Relaxed structures from a DFT study of an adlayer of TiCp on Al-terminated γ-TiAl(110)

They can include metastable forms and reference structures, such as a clean host or a free molecule. Learned potentials proposed many of the starting structures, and made any amorphous part.

A slab (Al48C30H30Ti42, net moment 3.1 μB), relaxed in rev-vdW-DF2 with the first 48 atoms held:
150
Lattice="12.1905 0 0 -4.0635 11.2331 0 0 0 27.5" pbc="T T F"
Al 0 1.404 6
Al 4.064 1.404 6
Al 8.127 1.404 6
Al 0 4.212 6
Al 4.064 4.212 6
Al 8.127 4.212 6
Al 0 7.021 6
Al 4.064 7.021 6
Al 8.127 7.021 6
Al 0 9.829 6
Al 4.064 9.829 6
Al 8.127 9.829 6
Ti 2.032 0 7.404
Ti 6.095 0 7.404
Ti 10.159 0 7.404
Ti 2.032 2.808 7.404
Ti 6.095 2.808 7.404
Ti 10.159 2.808 7.404
Ti -2.032 5.617 7.404
Ti 2.032 5.617 7.404
Ti 6.095 5.617 7.404
Ti -2.032 8.425 7.404
Ti 2.032 8.425 7.404
Ti 6.095 8.425 7.404
Al 0 1.404 8.808
Al 4.064 1.404 8.808
Al 8.127 1.404 8.808
Al 0 4.212 8.808
Al 4.064 4.212 8.808
Al 8.127 4.212 8.808
Al 0 7.021 8.808
Al 4.064 7.021 8.808
Al 8.127 7.021 8.808
Al 0 9.829 8.808
Al 4.064 9.829 8.808
Al 8.127 9.829 8.808
Ti 2.032 0 10.212
Ti 6.095 0 10.212
Ti 10.159 0 10.212
Ti 2.032 2.808 10.212
Ti 6.095 2.808 10.212
Ti 10.159 2.808 10.212
Ti -2.032 5.617 10.212
Ti 2.032 5.617 10.212
Ti 6.095 5.617 10.212
Ti -2.032 8.425 10.212
Ti 2.032 8.425 10.212
Ti 6.095 8.425 10.212
Al -0.013 1.417 11.62
Al 4.068 1.407 11.647
Al 8.133 1.389 11.592
Al 0.006 4.199 11.636
Al 4.047 4.201 11.607
Al 8.129 4.23 11.642
Al 0.013 7.022 11.588
Al 4.04 7.045 11.631
Al 8.123 9.818 11.584
Al -0.003 9.854 11.633
Al 8.139 7.006 11.653
Al 4.082 9.799 11.673
Ti 6.01 5.615 12.939
Ti 1.961 0.024 13.039
Ti 6.126 0.009 12.977
Ti 2.072 2.802 13.035
Ti 6.133 2.815 13.045
Ti 10.062 2.805 13.024
Ti -1.94 5.61 13.047
Ti 2.005 5.622 13.049
Ti -2.01 8.438 12.952
Ti 6.14 11.185 13.034
Ti 1.96 8.441 13.052
Ti 6.163 8.386 13.096
Al -0.068 1.423 14.319
Al 8.161 1.358 14.308
Al -0.023 4.164 14.349
Al -0.025 7.068 14.306
Al 8.188 9.767 14.305
Al 4.058 1.391 14.425
Al 4.056 4.181 14.366
Al 8.135 4.258 14.44
Al 4.026 7.079 14.387
Al -0.066 9.912 14.446
Al 8.226 6.996 14.494
Al 4.108 9.761 14.554
Ti 6.09 5.738 15.671
Ti 2.125 11.227 15.716
Ti 1.859 2.605 15.847
Ti 1.82 8.5 15.898
Ti 6.326 8.531 16.031
H -3.187 10.32 16.16
H 10.609 0.203 16.322
H -1.024 7.157 16.292
H 7.429 2.743 16.457
H -1.001 5.144 16.517
H 3.228 6.077 16.624
C 8.117 9.881 16.642
H 9.845 2.879 16.731
H 1.203 5.635 16.769
C -0.093 7.466 16.781
C 7.086 1.815 16.909
H 4.211 3.676 16.939
C 6.899 10.594 16.913
Ti 8.332 5.478 16.957
C 4.227 5.866 16.984
H 8.937 0.616 17.141
C 4.767 4.578 17.146
H 4.922 2.215 17.155
C 1.01 6.634 17.154
C 7.872 0.706 17.299
C 5.758 1.57 17.329
C -1.682 4.922 17.331
C 9.767 3.713 17.427
C 5.201 6.833 17.398
H 11.616 1.575 17.492
C 0.013 8.692 17.509
H -0.711 9.504 17.493
C 8.219 8.822 17.61
H 1.673 0.066 17.726
C 0.432 1.934 17.658
H 4.901 7.866 17.66
H 9.077 8.162 17.729
C 1.604 1.146 17.8
C 6.043 4.67 17.787
C 0.795 3.285 17.896
C 2.967 11.002 17.948
C 5.717 0.313 17.977
H 0.118 4.123 17.961
C 6.301 6.064 17.973
C 6.268 9.977 18.012
C 2.675 2.007 18.124
C 1.785 7.348 18.091
C 2.175 3.332 18.18
H 6.523 3.837 18.283
C 1.161 8.595 18.325
H 3.67 1.691 18.401
C -2.023 5.752 18.431
H 3.29 10.057 18.368
H 0.767 11.101 18.415
H 2.726 4.22 18.474
C 7.097 8.914 18.451
H 5.341 10.28 18.486
C 8.963 3.802 18.59
H 7.056 6.464 18.649
H 2.691 6.998 18.579
H -1.602 6.728 18.657
H 8.291 3.029 18.956
H 1.491 9.319 19.058
C 9.197 5.062 19.201
H 6.872 8.281 19.305
H 8.728 5.423 20.115

A slab (Al48C30H30Ti42, net moment 3 μB), relaxed in rev-vdW-DF2 with the first 48 atoms held:
150
Lattice="12.1905 0 0 -4.0635 11.2331 0 0 0 27.5" pbc="T T F"
Al 0 1.404 6
Al 4.064 1.404 6
Al 8.127 1.404 6
Al 0 4.212 6
Al 4.064 4.212 6
Al 8.127 4.212 6
Al 0 7.021 6
Al 4.064 7.021 6
Al 8.127 7.021 6
Al 0 9.829 6
Al 4.064 9.829 6
Al 8.127 9.829 6
Ti 2.032 0 7.404
Ti 6.095 0 7.404
Ti 10.159 0 7.404
Ti 2.032 2.808 7.404
Ti 6.095 2.808 7.404
Ti 10.159 2.808 7.404
Ti -2.032 5.617 7.404
Ti 2.032 5.617 7.404
Ti 6.095 5.617 7.404
Ti -2.032 8.425 7.404
Ti 2.032 8.425 7.404
Ti 6.095 8.425 7.404
Al 0 1.404 8.808
Al 4.064 1.404 8.808
Al 8.127 1.404 8.808
Al 0 4.212 8.808
Al 4.064 4.212 8.808
Al 8.127 4.212 8.808
Al 0 7.021 8.808
Al 4.064 7.021 8.808
Al 8.127 7.021 8.808
Al 0 9.829 8.808
Al 4.064 9.829 8.808
Al 8.127 9.829 8.808
Ti 2.032 0 10.212
Ti 6.095 0 10.212
Ti 10.159 0 10.212
Ti 2.032 2.808 10.212
Ti 6.095 2.808 10.212
Ti 10.159 2.808 10.212
Ti -2.032 5.617 10.212
Ti 2.032 5.617 10.212
Ti 6.095 5.617 10.212
Ti -2.032 8.425 10.212
Ti 2.032 8.425 10.212
Ti 6.095 8.425 10.212
Al 0.014 1.404 11.627
Al 4.051 1.415 11.594
Al 0.008 4.231 11.615
Al 8.125 4.178 11.637
Al 4.1 6.997 11.609
Al 8.107 7.001 11.586
Al -0.012 9.809 11.635
Al 8.12 9.844 11.621
Al 4.091 9.856 11.607
Al 8.12 1.398 11.652
Al 4.042 4.24 11.675
Al -0.021 7.029 11.666
Ti 2.15 8.437 12.912
Ti 10.153 0.014 13.025
Ti 6.054 2.773 12.982
Ti 1.985 2.856 13.032
Ti 6.14 5.589 13.046
Ti 10.137 5.582 12.964
Ti -2.17 8.416 13.01
Ti 6.146 8.436 13.025
Ti -1.964 11.23 13.008
Ti 10.23 2.783 13.058
Ti 1.98 5.687 13.128
Ti 1.97 11.213 13.059
Al 3.993 1.431 14.315
Al 4.143 7.006 14.332
Al 8.146 6.959 14.311
Al 0.078 1.398 14.365
Al 8.116 1.406 14.429
Al 8.171 4.102 14.437
Al -0.013 4.279 14.372
Al -0.064 9.75 14.392
Al 4.086 9.871 14.379
Al 8.167 9.864 14.368
Al 3.993 4.29 14.533
Al -0.189 7.046 14.516
Ti 2.052 8.288 15.521
Ti 5.915 2.791 15.737
Ti 10.274 0.115 15.797
Ti 6.318 5.508 15.88
H -1.063 3.538 16.291
H 9.2 6.705 16.343
H 4.55 0.034 16.418
H 1.547 2.931 16.569
H 4.857 7.761 16.626
H -2.965 8.738 16.56
Ti 0.99 5.89 16.685
C 8.254 6.439 16.825
H 7.04 8.327 16.832
H -1.694 11.034 16.814
C 4.935 0.945 16.868
C 3.818 7.936 16.887
H 7.078 0.434 17.016
C -0.359 4.009 16.981
Ti -0.123 8.408 17.035
C 3.264 9.203 17.136
H 3.818 10.127 17.101
H 3.128 2.203 17.235
C 0.986 3.596 17.223
C 7.182 7.313 17.194
C 6.283 1.113 17.266
C 4.197 2.059 17.341
C 2.847 6.932 17.265
H 3.202 5.903 17.438
C -2.309 8.974 17.392
H 0.307 1.401 17.513
H 8.726 4.342 17.475
C 8.061 5.199 17.509
C -1.595 10.196 17.502
C 11.557 0.879 17.643
C 1.928 9.043 17.681
C 10.276 1.465 17.827
H 10.038 2.523 17.814
H 8.151 9.99 17.809
C 7.346 10.708 17.789
C 6.386 2.335 17.978
C 5.088 2.924 18.011
C -0.718 4.938 18.002
C 9.356 0.428 18.093
H -1.689 5.397 18.129
C 6.35 6.614 18.095
C 1.737 7.584 18.062
C 5.989 10.429 18.059
C 6.902 5.33 18.303
H 5.569 9.453 18.278
H 1.557 9.847 18.314
H 8.322 0.565 18.381
H 7.296 2.728 18.423
C 1.443 4.248 18.39
H 4.794 3.851 18.491
C -1.969 8.151 18.495
H 5.451 6.993 18.573
H -2.386 7.177 18.724
C -0.804 10.123 18.672
H 2.431 4.152 18.834
C 0.391 5.071 18.87
H 6.535 4.606 19.017
H -0.138 10.902 19.037
H 1.642 7.357 19.137
C -1.01 8.853 19.27
H 0.43 5.703 19.753
H -0.528 8.489 20.175

A slab (Al48C35H35Ti43, net moment 1.4 μB), relaxed in rev-vdW-DF2 with the first 48 atoms held:
161
Lattice="12.1905 0 0 -4.0635 11.2331 0 0 0 27.5" pbc="T T F"
Al 0 1.404 6
Al 4.064 1.404 6
Al 8.127 1.404 6
Al 0 4.212 6
Al 4.064 4.212 6
Al 8.127 4.212 6
Al 0 7.021 6
Al 4.064 7.021 6
Al 8.127 7.021 6
Al 0 9.829 6
Al 4.064 9.829 6
Al 8.127 9.829 6
Ti 2.032 0 7.404
Ti 6.095 0 7.404
Ti 10.159 0 7.404
Ti 2.032 2.808 7.404
Ti 6.095 2.808 7.404
Ti 10.159 2.808 7.404
Ti -2.032 5.617 7.404
Ti 2.032 5.617 7.404
Ti 6.095 5.617 7.404
Ti -2.032 8.425 7.404
Ti 2.032 8.425 7.404
Ti 6.095 8.425 7.404
Al 0 1.404 8.808
Al 4.064 1.404 8.808
Al 8.127 1.404 8.808
Al 0 4.212 8.808
Al 4.064 4.212 8.808
Al 8.127 4.212 8.808
Al 0 7.021 8.808
Al 4.064 7.021 8.808
Al 8.127 7.021 8.808
Al 0 9.829 8.808
Al 4.064 9.829 8.808
Al 8.127 9.829 8.808
Ti 2.032 0 10.212
Ti 6.095 0 10.212
Ti 10.159 0 10.212
Ti 2.032 2.808 10.212
Ti 6.095 2.808 10.212
Ti 10.159 2.808 10.212
Ti -2.032 5.617 10.212
Ti 2.032 5.617 10.212
Ti 6.095 5.617 10.212
Ti -2.032 8.425 10.212
Ti 2.032 8.425 10.212
Ti 6.095 8.425 10.212
Al -0.014 1.419 11.602
Al 8.137 1.402 11.586
Al 0.006 4.207 11.609
Al 4.052 4.189 11.639
Al 8.131 4.228 11.64
Al 0.012 7.045 11.586
Al 4.052 7.017 11.614
Al 8.13 7.014 11.643
Al 8.113 9.808 11.558
Al 0.001 9.882 11.632
Al 4.07 1.429 11.674
Al 4.075 9.786 11.668
Ti -2.013 8.448 12.913
Ti 1.947 0.049 12.999
Ti 6.184 0.022 13.007
Ti 10.108 2.84 12.967
Ti -1.943 5.644 13.033
Ti 1.965 5.634 13.013
Ti 6.084 5.597 12.999
Ti 6.109 11.162 12.986
Ti 1.96 2.825 13.138
Ti 6.187 2.825 13.134
Ti 6.127 8.362 13.119
Ti 1.968 8.467 13.058
Al 8.174 9.774 14.201
Al -0.121 1.369 14.3
Al 8.267 1.408 14.289
Al 4.028 4.171 14.332
Al 4.008 7.01 14.343
Al -0.045 7.102 14.323
Al 4.102 1.427 14.448
Al -0.035 4.233 14.373
Al -0.14 10.012 14.444
Al 8.244 6.96 14.492
Al 8.229 4.29 14.562
Al 4.093 9.723 14.56
Ti 6.054 5.676 15.782
Ti 6.386 0.257 15.852
Ti 1.53 8.745 15.934
Ti 6.54 8.492 16.046
H -2.729 9.605 16.065
H 1.814 0.414 16.183
Ti 1.319 2.535 16.191
H 3.229 6.899 16.271
H 11.464 0.11 16.402
H 10.473 2.18 16.383
H -0.916 4.695 16.41
H -0.893 6.693 16.394
H 8.321 2.713 16.583
C 4.122 6.369 16.61
C 8.538 9.444 16.633
H 9.404 0.246 16.737
H 3.646 2.43 16.679
H 1.673 5.934 16.697
C -0.301 3.876 16.803
C -0.058 7.291 16.78
C -0.838 2.526 16.919
C 7.522 10.401 16.924
C 7.853 1.822 16.998
H 3.288 4.322 16.996
C 8.439 0.533 17.137
C 2.282 0.658 17.163
C 4.095 5.036 17.152
C 1.229 6.809 17.153
C 5.232 7.092 17.184
Ti 0.203 10.845 17.211
C 3.27 1.698 17.403
H 5.056 8.185 17.421
C -0.285 8.521 17.502
C 6.58 1.802 17.583
H 5.886 2.628 17.556
Ti 8.264 5.83 17.554
C 8.376 8.354 17.563
H 9.218 7.657 17.746
H -1.282 8.904 17.691
C 0.708 4.011 17.844
C 3.47 10.933 17.824
C -0.208 1.922 18.037
C 5.181 4.892 18.011
C 5.947 6.104 17.991
C 1.841 7.737 18.016
C 6.759 9.928 18.019
C 6.35 0.472 18.084
H 3.638 9.904 18.127
H 9.832 3.338 18.244
H 1.236 4.9 18.15
C 0.904 8.8 18.276
H 11.815 0.92 18.407
C -1.866 11.115 18.359
H 2.833 7.648 18.454
C 7.336 8.719 18.457
H -2.555 10.299 18.547
H 5.928 10.435 18.498
C 0.726 2.816 18.579
H 5.409 4.033 18.631
H -1 5.673 18.59
C 3.708 1.557 18.745
C 9.474 4.225 18.746
H 6.607 6.377 18.819
H 5.64 0.218 18.88
C 10.189 5.445 18.934
H 4.455 2.175 19.236
H 0.961 9.434 19.165
C 3.088 0.428 19.311
H 6.984 8.152 19.313
H 1.403 2.594 19.401
C 8.229 4.337 19.417
H 7.476 3.556 19.477
C 9.384 6.294 19.735
C 8.188 5.613 20.044
H -2.547 7.304 20.05
H 3.248 0.05 20.32
H 7.381 5.994 20.67

A slab (Al48C35H35Ti43), relaxed in rev-vdW-DF2 with the first 48 atoms held:
161
Lattice="12.1905 0 0 -4.0635 11.2331 0 0 0 27.5" pbc="T T F"
Al 0 1.404 6
Al 4.064 1.404 6
Al 8.127 1.404 6
Al 0 4.212 6
Al 4.064 4.212 6
Al 8.127 4.212 6
Al 0 7.021 6
Al 4.064 7.021 6
Al 8.127 7.021 6
Al 0 9.829 6
Al 4.064 9.829 6
Al 8.127 9.829 6
Ti 2.032 0 7.404
Ti 6.095 0 7.404
Ti 10.159 0 7.404
Ti 2.032 2.808 7.404
Ti 6.095 2.808 7.404
Ti 10.159 2.808 7.404
Ti -2.032 5.617 7.404
Ti 2.032 5.617 7.404
Ti 6.095 5.617 7.404
Ti -2.032 8.425 7.404
Ti 2.032 8.425 7.404
Ti 6.095 8.425 7.404
Al 0 1.404 8.808
Al 4.064 1.404 8.808
Al 8.127 1.404 8.808
Al 0 4.212 8.808
Al 4.064 4.212 8.808
Al 8.127 4.212 8.808
Al 0 7.021 8.808
Al 4.064 7.021 8.808
Al 8.127 7.021 8.808
Al 0 9.829 8.808
Al 4.064 9.829 8.808
Al 8.127 9.829 8.808
Ti 2.032 0 10.212
Ti 6.095 0 10.212
Ti 10.159 0 10.212
Ti 2.032 2.808 10.212
Ti 6.095 2.808 10.212
Ti 10.159 2.808 10.212
Ti -2.032 5.617 10.212
Ti 2.032 5.617 10.212
Ti 6.095 5.617 10.212
Ti -2.032 8.425 10.212
Ti 2.032 8.425 10.212
Ti 6.095 8.425 10.212
Al 0.022 1.404 11.636
Al 8.118 1.382 11.603
Al 0.009 4.19 11.629
Al 4.073 4.198 11.615
Al 8.117 4.199 11.601
Al -0.014 7.024 11.578
Al 4.073 7.024 11.605
Al 8.129 6.996 11.643
Al 4.072 9.807 11.647
Al 8.133 9.807 11.602
Al -0.033 9.863 11.638
Al 4.046 1.417 11.683
Ti 10.142 2.777 12.969
Ti -2.008 5.617 12.988
Ti 2.018 5.643 12.961
Ti -2.022 8.402 13.018
Ti 1.928 8.449 12.958
Ti 6.167 8.363 13.017
Ti 6.147 11.176 13.01
Ti 6.122 2.793 13.12
Ti 6.138 5.594 13.085
Ti -2.104 11.216 13.093
Ti 2.038 11.207 13.076
Ti 2.002 2.829 13.166
Al 8.191 1.315 14.272
Al 8.252 4.17 14.296
Al 4.039 4.277 14.346
Al 3.998 7.063 14.283
Al -0.06 1.386 14.376
Al 4.018 1.427 14.417
Al -0.092 4.232 14.41
Al -0.007 7.017 14.352
Al 8.105 9.707 14.353
Al 4.133 9.77 14.403
Al 8.189 6.928 14.489
Al -0.109 9.779 14.513
Ti 2.034 5.459 15.724
Ti 2.022 8.431 15.797
Ti 1.759 11.133 15.92
Ti 6.102 8.026 16.015
H 9.253 3.592 16.235
H 4.854 4.05 16.171
Ti 6.496 5.141 16.154
Ti 1.358 2.965 16.425
C 4.073 4.889 16.412
H -3.566 10.04 16.392
H 6.94 2.205 16.53
H -1.644 11.057 16.488
H 10.617 1.874 16.62
H 0.373 5.691 16.593
C 0.498 6.873 16.641
H -1.691 7.508 16.562
H 8.256 0.141 16.688
H 4.344 7.095 16.703
H 6.119 11.016 16.722
C 8.369 3.915 16.787
C 7.766 9.507 16.819
C 7.207 3.122 17.044
H 3.468 9.037 17.037
C 4.734 6.086 17.113
C 6.494 10.083 17.126
H 4.592 1.266 17.168
C -0.772 2.258 17.247
C -0.789 7.433 17.171
H -1.226 4.455 17.346
H 3.226 3.097 17.397
C 3.126 4.223 17.373
C 3.388 11.209 17.416
C 2.817 9.839 17.539
C -1.154 11.025 17.46
C -0.598 3.618 17.63
H 8.777 7.673 17.609
C 7.899 8.301 17.575
C 8.339 5.02 17.695
C 1.414 7.33 17.74
H 0.34 0.417 17.848
C 4.136 0.471 17.795
H 9.119 5.768 17.794
H 2.469 7.036 17.81
C 0.227 1.491 17.906
Ti 0.519 9.471 17.945
C 6.489 3.72 18.096
C 5.863 9.25 18.075
C 6.726 8.162 18.345
H 5.547 3.37 18.514
C 0.492 3.68 18.529
C 7.188 4.884 18.497
C 4.283 5.911 18.517
C -0.716 7.529 18.576
H 4.91 9.434 18.558
C -1.607 10.362 18.62
C 1.011 2.366 18.694
C 3.412 4.875 18.667
H -2.495 9.741 18.685
C 7.626 0.49 18.763
H 8.059 1.463 18.996
H 0.852 4.589 19.001
H 6.517 7.362 19.042
C 0.637 7.462 18.97
C 2.592 9.638 18.993
C 4.37 0.255 19.187
H -1.554 7.709 19.248
H 1.861 2.073 19.31
H 6.879 5.542 19.301
H 4.548 6.597 19.326
H 2.711 8.655 19.451
H 2.971 4.579 19.621
H 5.204 0.659 19.748
C -0.703 10.637 19.682
C 3.13 10.798 19.674
H 1.023 7.415 19.985
H -0.773 10.254 20.698
H 3.148 10.916 20.759

A slab (Al48C35H35Ti43), relaxed in rev-vdW-DF2 with the first 48 atoms held:
161
Lattice="12.1905 0 0 -4.0635 11.2331 0 0 0 27.5" pbc="T T F"
Al 0 1.404 6
Al 4.064 1.404 6
Al 8.127 1.404 6
Al 0 4.212 6
Al 4.064 4.212 6
Al 8.127 4.212 6
Al 0 7.021 6
Al 4.064 7.021 6
Al 8.127 7.021 6
Al 0 9.829 6
Al 4.064 9.829 6
Al 8.127 9.829 6
Ti 2.032 0 7.404
Ti 6.095 0 7.404
Ti 10.159 0 7.404
Ti 2.032 2.808 7.404
Ti 6.095 2.808 7.404
Ti 10.159 2.808 7.404
Ti -2.032 5.617 7.404
Ti 2.032 5.617 7.404
Ti 6.095 5.617 7.404
Ti -2.032 8.425 7.404
Ti 2.032 8.425 7.404
Ti 6.095 8.425 7.404
Al 0 1.404 8.808
Al 4.064 1.404 8.808
Al 8.127 1.404 8.808
Al 0 4.212 8.808
Al 4.064 4.212 8.808
Al 8.127 4.212 8.808
Al 0 7.021 8.808
Al 4.064 7.021 8.808
Al 8.127 7.021 8.808
Al 0 9.829 8.808
Al 4.064 9.829 8.808
Al 8.127 9.829 8.808
Ti 2.032 0 10.212
Ti 6.095 0 10.212
Ti 10.159 0 10.212
Ti 2.032 2.808 10.212
Ti 6.095 2.808 10.212
Ti 10.159 2.808 10.212
Ti -2.032 5.617 10.212
Ti 2.032 5.617 10.212
Ti 6.095 5.617 10.212
Ti -2.032 8.425 10.212
Ti 2.032 8.425 10.212
Ti 6.095 8.425 10.212
Al 0.023 1.417 11.625
Al 8.125 1.375 11.601
Al 0.019 4.185 11.64
Al 4.074 4.215 11.607
Al 8.113 4.204 11.614
Al -0.011 7.021 11.589
Al 4.061 7.04 11.641
Al 8.137 7.013 11.633
Al 4.067 9.803 11.632
Al 8.127 9.812 11.607
Al -0.019 9.856 11.633
Al 4.045 1.417 11.652
Ti 6.137 2.78 13.033
Ti 10.114 2.764 12.995
Ti 2.014 5.643 13.017
Ti 6.174 5.643 13.049
Ti 10.156 5.563 12.97
Ti -2.014 8.431 12.962
Ti 2.037 11.211 13.037
Ti 6.16 11.205 13
Ti 1.959 0.011 13.069
Ti 1.905 8.449 13.089
Ti 6.147 8.385 13.095
Ti 2.038 2.834 13.159
Al 4.067 1.402 14.349
Al 8.175 1.359 14.283
Al 4.143 4.225 14.287
Al 4.012 7.1 14.344
Al -0.043 1.403 14.355
Al -0.023 4.198 14.409
Al 8.155 4.178 14.374
Al -0.189 6.924 14.363
Al 4.105 9.815 14.405
Al 8.123 9.755 14.353
Al 8.307 6.91 14.469
Al -0.101 9.896 14.451
Ti 2.288 5.336 15.773
Ti 2.12 11.012 15.846
Ti 1.478 8.187 15.902
Ti 6.399 7.839 16.02
H 5.097 3.901 16.057
H 4.856 9.647 16.298
Ti 1.581 2.83 16.357
C 4.346 4.672 16.364
H -0.934 6.219 16.375
H 10.879 1.631 16.458
H 9.423 3.33 16.513
H 4.692 6.889 16.547
H -3.187 9.645 16.507
H 2.789 0.108 16.604
H 6.905 2.465 16.58
C -0.132 6.968 16.555
C 3.897 10.163 16.585
Ti 7.195 5.467 16.817
H 5.054 1.536 17.028
C 5.03 5.883 17.048
H -1.465 8.671 17.044
C 8.17 9.113 16.975
C -0.518 2.028 17.093
H 3.122 8.162 17.054
C 8.678 3.641 17.238
H -1.02 4.216 17.211
H 6.604 10.691 17.188
H 8.806 0.909 17.342
C 7.34 3.162 17.296
C 3.346 4.075 17.317
H 1.162 5.353 17.346
C 1.059 6.476 17.338
C -0.517 8.205 17.307
C 2.924 9.261 17.293
H 3.411 2.959 17.434
C 6.943 9.683 17.405
C 8.18 0.04 17.532
C 3.328 0.172 17.549
C -0.404 3.383 17.523
C 8.267 7.775 17.504
H 9.191 7.202 17.556
H 0.648 0.212 17.667
C 4.599 0.826 17.739
C 0.483 1.275 17.769
Ti 0.871 9.832 17.949
C 6.234 8.717 18.151
C 8.854 4.546 18.315
C 7.072 7.555 18.257
C 6.7 3.741 18.418
C 4.395 5.872 18.392
C 0.626 3.44 18.489
C 1.185 2.15 18.631
C 3.511 4.853 18.558
H 9.763 5.088 18.569
H 5.276 8.862 18.64
H 5.676 3.575 18.737
C 0.939 7.06 18.665
C -0.113 7.981 18.727
C 2.911 9.67 18.739
C -1.113 10.821 18.778
C 3.636 10.908 18.776
H -1.996 10.208 18.949
H 0.919 4.326 19.042
C 7.638 4.591 19.049
H 6.895 6.753 18.963
C 4.924 0.701 19.129
H 4.6 6.626 19.156
H 2.016 1.883 19.279
H 2.981 4.65 19.491
H 1.552 6.757 19.516
H 5.803 1.119 19.606
H -0.662 8.237 19.634
H 2.907 8.976 19.585
H 7.874 0.253 19.687
C -0.13 11.149 19.75
H 7.469 5.154 19.964
H -0.128 10.829 20.791

A slab (Al48C35H35Ti43, net moment 0.6 μB), relaxed in rev-vdW-DF2 with the first 48 atoms held:
161
Lattice="12.1905 0 0 -4.0635 11.2331 0 0 0 27.5" pbc="T T F"
Al 0 1.404 6
Al 4.064 1.404 6
Al 8.127 1.404 6
Al 0 4.212 6
Al 4.064 4.212 6
Al 8.127 4.212 6
Al 0 7.021 6
Al 4.064 7.021 6
Al 8.127 7.021 6
Al 0 9.829 6
Al 4.064 9.829 6
Al 8.127 9.829 6
Ti 2.032 0 7.404
Ti 6.095 0 7.404
Ti 10.159 0 7.404
Ti 2.032 2.808 7.404
Ti 6.095 2.808 7.404
Ti 10.159 2.808 7.404
Ti -2.032 5.617 7.404
Ti 2.032 5.617 7.404
Ti 6.095 5.617 7.404
Ti -2.032 8.425 7.404
Ti 2.032 8.425 7.404
Ti 6.095 8.425 7.404
Al 0 1.404 8.808
Al 4.064 1.404 8.808
Al 8.127 1.404 8.808
Al 0 4.212 8.808
Al 4.064 4.212 8.808
Al 8.127 4.212 8.808
Al 0 7.021 8.808
Al 4.064 7.021 8.808
Al 8.127 7.021 8.808
Al 0 9.829 8.808
Al 4.064 9.829 8.808
Al 8.127 9.829 8.808
Ti 2.032 0 10.212
Ti 6.095 0 10.212
Ti 10.159 0 10.212
Ti 2.032 2.808 10.212
Ti 6.095 2.808 10.212
Ti 10.159 2.808 10.212
Ti -2.032 5.617 10.212
Ti 2.032 5.617 10.212
Ti 6.095 5.617 10.212
Ti -2.032 8.425 10.212
Ti 2.032 8.425 10.212
Ti 6.095 8.425 10.212
Al 0.019 1.421 11.633
Al 4.043 1.425 11.644
Al 8.136 1.41 11.581
Al 0.012 4.195 11.637
Al 4.074 4.208 11.629
Al 8.111 4.206 11.594
Al 0.003 7.047 11.592
Al 4.066 7.033 11.629
Al 8.111 7.017 11.644
Al 4.082 9.789 11.623
Al 8.112 9.805 11.598
Al -0.018 9.849 11.654
Ti 10.145 5.611 12.946
Ti 1.923 0.009 13.039
Ti 10.157 2.795 12.973
Ti 2.011 5.638 12.96
Ti -2.028 8.437 12.972
Ti 2.09 11.228 12.953
Ti 6.152 11.207 13
Ti 6.101 2.808 13.108
Ti 6.146 5.601 13.091
Ti 6.103 8.377 13.104
Ti 1.944 8.457 13.148
Ti 2.041 2.835 13.153
Al 8.204 1.405 14.232
Al 4.057 1.386 14.344
Al 8.234 4.2 14.3
Al -0.105 6.976 14.277
Al 4.018 7.034 14.335
Al 8.12 9.741 14.331
Al -0.034 1.415 14.418
Al 4.037 4.285 14.391
Al 4.127 9.797 14.41
Al -0.08 4.212 14.452
Al 8.223 6.954 14.484
Al -0.15 9.929 14.524
Ti 2.105 11.127 15.555
Ti 1.963 5.557 15.752
Ti 6.42 5.279 16.141
H -1.532 6.758 16.104
Ti 6.306 8.056 16.145
H 9.014 3.458 16.238
H 4.723 4.282 16.283
Ti 1.114 8.316 16.312
H 2.237 0.693 16.443
H 4.616 9.569 16.448
H -3.295 9.889 16.433
C 3.977 5.149 16.502
C 3.732 10.251 16.545
H 6.545 2.388 16.585
H 4.376 7.375 16.644
H 10.53 1.954 16.66
Ti 1.221 2.999 16.73
H 6.464 11.021 16.672
C 8.176 3.913 16.774
C -0.771 7.172 16.771
H 8.769 1.045 16.892
H 4.399 2.279 16.937
C 8.036 9.467 16.966
C 6.932 3.269 17.085
H 0.535 5.373 17.082
C 4.703 6.376 17.117
C 8.027 0.311 17.191
C 6.786 10.119 17.179
H -1.384 4.536 17.335
C 0.387 6.475 17.274
C 2.594 9.651 17.323
C 2.758 0.805 17.405
C 11.229 2.346 17.394
H 2.733 8.525 17.446
H -1.754 9.068 17.418
C 3.012 4.605 17.523
C -0.898 8.412 17.481
C 3.938 1.6 17.646
C 8.304 5.042 17.642
Ti 0.49 10.611 17.572
H 3.051 3.505 17.705
C -0.807 3.714 17.736
H 9.155 5.712 17.681
C 8.071 8.304 17.791
H 8.903 7.621 17.896
H 0.074 0.526 18.132
C 6.332 3.986 18.144
C -0.039 1.6 18.166
C 6.075 9.383 18.158
C 7.275 0.398 18.352
C 0.888 7.227 18.374
C 7.178 5.067 18.481
C 4.231 6.343 18.525
C 6.868 8.274 18.524
C 0.11 8.405 18.505
C 2.52 0.041 18.585
H 5.362 3.802 18.592
H 5.104 9.635 18.576
C 2.414 10.45 18.576
C 0.198 3.802 18.736
C 3.317 5.359 18.747
H -2.349 10.561 18.741
H 7.332 1.245 19.038
C 4.36 1.345 18.977
C 0.685 2.501 18.992
H 1.761 6.982 18.966
H 0.537 4.716 19.214
H 6.972 5.783 19.265
H 4.523 7.081 19.275
H 6.592 7.543 19.27
H 0.19 9.105 19.34
C 3.501 0.377 19.543
H 5.218 1.788 19.47
H 2.33 10.01 19.578
H 1.477 2.238 19.689
H 2.873 5.14 19.722
H -0.474 11.187 20.542
